Relaxed surfaces of SrNaBrI2 (Pnma)

Miller indices refer to the conventional cell with roughly a = 8.6 Å, b = 10.7 Å, c = 7.6 Å. A slab's termination, or an adsorbate's site, needn't be the most stable one. Unless it was free, the lattice is the bulk crystal's, which may come from another functional.

A (010) slab (4 Br, 8 I, 4 Na and 4 Sr atoms), relaxed in r2SCAN with the first 10 atoms held:
20
Lattice="7.6342 0 0 0 8.6002 0 0 0 24.1466" pbc="T T F"
Br 1.126 0.476 11.085
Sr 7.594 3.321 11.085
Br 2.691 4.776 11.085
Sr 3.857 7.621 11.085
I 5.066 1.505 13.061
I 6.386 5.805 13.061
Na 0 0 13.766
Na 3.817 4.3 13.766
I 1.249 2.795 14.471
I 2.569 7.095 14.471
I 1.036 2.953 7.968
I 2.782 7.253 7.968
Na 0.104 0.034 8.235
Na 3.713 4.334 8.235
I 5.162 1.662 9.423
I 6.289 5.963 9.423
Sr 4.025 1.022 15.909
Sr 7.426 5.323 15.909
Br 4.953 3.771 16.792
Br 6.498 8.071 16.792

A (100) slab (8 Br, 16 I, 8 Na and 8 Sr atoms), relaxed in r2SCAN:
40
Lattice="7.6342 0 0 0 10.7223 0 0 0 31.3104" pbc="T T F"
I 2.827 5.714 7.677
I 2.827 10.369 7.677
Br 6.434 8.042 8.553
Sr 3.496 2.681 8.843
Na 0.083 5.619 9.099
Na 0.083 10.465 9.099
Br 0.64 2.681 9.543
Sr 3.847 8.042 10.021
I 5.183 0.676 10.822
I 5.183 4.685 10.822
I 1.269 6.048 11.966
I 1.269 10.035 11.966
Sr 7.54 2.681 12.565
Br 4.95 8.042 12.97
Na 3.809 5.397 13.518
Na 3.809 10.686 13.518
Br 2.687 2.681 13.965
Sr 0.017 8.042 14.456
I 6.367 0.697 15.032
I 6.367 4.664 15.032
I 2.55 6.058 16.278
I 2.55 10.025 16.278
Sr 3.834 2.681 16.854
Br 6.505 8.042 17.346
Na 7.626 0.036 17.793
Na 7.626 5.325 17.793
Br 1.133 2.681 18.34
Sr 3.722 8.042 18.746
I 5.086 0.687 19.344
I 5.086 4.674 19.344
I 1.366 6.037 20.488
I 1.366 10.046 20.488
Sr 0.03 2.681 21.289
Br 4.457 8.042 21.767
Na 3.9 0.258 22.211
Na 3.9 5.103 22.211
Sr 7.313 8.042 22.467
Br 2.617 2.681 22.758
I 6.644 0.353 23.633
I 6.644 5.008 23.633

A (001) slab (8 Br, 16 I, 8 Na and 8 Sr atoms), relaxed in r2SCAN with the first 14 atoms held:
40
Lattice="8.6002 0 0 0 10.7223 0 0 0 29.3485" pbc="T T F"
Sr 3.321 8.042 12.726
Na 0 0 12.766
Sr 5.279 2.681 12.806
Na 0 5.361 12.766
Br 0.476 8.042 13.892
I 2.795 0.705 14.014
I 2.795 4.656 14.014
I 7.095 0.705 15.334
I 7.095 4.656 15.334
Br 4.776 8.042 15.456
Sr 0.979 2.681 16.543
Na 4.3 0 16.583
Na 4.3 5.361 16.583
Sr 7.621 8.042 16.623
I 7.526 0.42 7.575
I 7.526 4.941 7.575
Br 4.898 8.042 7.94
Na 4.594 0.02 8.736
Na 4.594 5.341 8.736
Sr 0.743 2.681 9.128
Sr 7.634 8.042 9.148
Br 3.815 2.681 9.708
I 1.677 6.065 10.241
I 1.677 10.018 10.241
I 5.821 6.006 11.531
I 5.821 10.077 11.531
Br 8.147 2.681 11.832
Br 3.847 2.681 17.516
I 1.521 6.006 17.818
I 1.521 10.077 17.818
I 5.978 6.065 19.107
I 5.978 10.018 19.107
Br 8.115 2.681 19.64
Sr 5.043 2.681 20.221
Sr 3.334 8.042 20.201
Na 0.294 0.02 20.612
Na 0.294 5.341 20.612
Br 0.597 8.042 21.408
I 3.226 0.42 21.773
I 3.226 4.941 21.773

A (121) slab (12 Br, 24 I, 12 Na and 12 Sr atoms), relaxed in r2SCAN with the first 20 atoms held:
60
Lattice="11.4997 0 0 -1.3637 15.6637 0 0 0 26.4036" pbc="T T F"
Br 4.646 8.791 11.608
I 1.261 5.789 11.717
I 10.238 13.525 11.806
Br 6.04 0.499 12.04
I 9.262 3.367 12.057
Sr 7.579 15.421 12.737
Sr 1.775 15.377 12.778
I 2.831 12.164 13.085
Na 0.682 3.178 13.202
Na 6.432 3.178 13.202
Na 0 11.01 13.202
Na 5.75 11.01 13.202
I 8.669 9.855 13.319
Sr 9.724 6.642 13.626
Sr 3.921 6.598 13.667
I 3.601 2.988 14.347
Br 6.824 5.857 14.363
I 1.261 8.494 14.597
I 0.102 0.567 14.687
Br 6.853 13.229 14.795
I 5.501 2.622 7.618
Br 9.8 12.468 7.623
I 2.968 6.958 7.747
I 6.005 10.14 7.915
Br -0.3 4.358 8.127
Sr 8.351 3.782 9.016
Na -0.825 14.738 8.953
Sr 2.659 4.003 9.068
Na 0.213 7.223 9.056
I 9.234 0.62 9.183
Na 5.607 7.482 9.245
Na 4.873 15.564 9.151
I 2.254 13.999 9.345
Sr 8.822 10.868 9.793
Sr 3.393 10.962 9.877
I 8.728 7.164 10.054
Br 0.426 9.942 10.263
Br 1.776 1.634 10.811
I 6.274 12.819 10.789
I 5.287 4.852 10.894
I 7.576 1.504 15.509
Br 11.088 4.722 15.593
I 5.226 9.2 15.615
Br -0.426 12.077 16.141
I 2.772 14.856 16.349
Sr 8.107 11.058 16.527
Sr 2.678 11.151 16.611
I 9.245 8.021 17.058
I 3.63 5.735 17.221
Na 5.893 14.537 17.158
Sr 10.205 2.353 17.335
Na 6.627 6.455 17.253
Na -0.213 14.796 17.347
Sr 4.513 2.574 17.388
Na 0.825 7.281 17.45
Br 1.664 1.997 18.276
I 5.495 11.88 18.489
I 8.531 15.061 18.656
I 7.362 3.733 18.786
Br 1.7 9.551 18.78
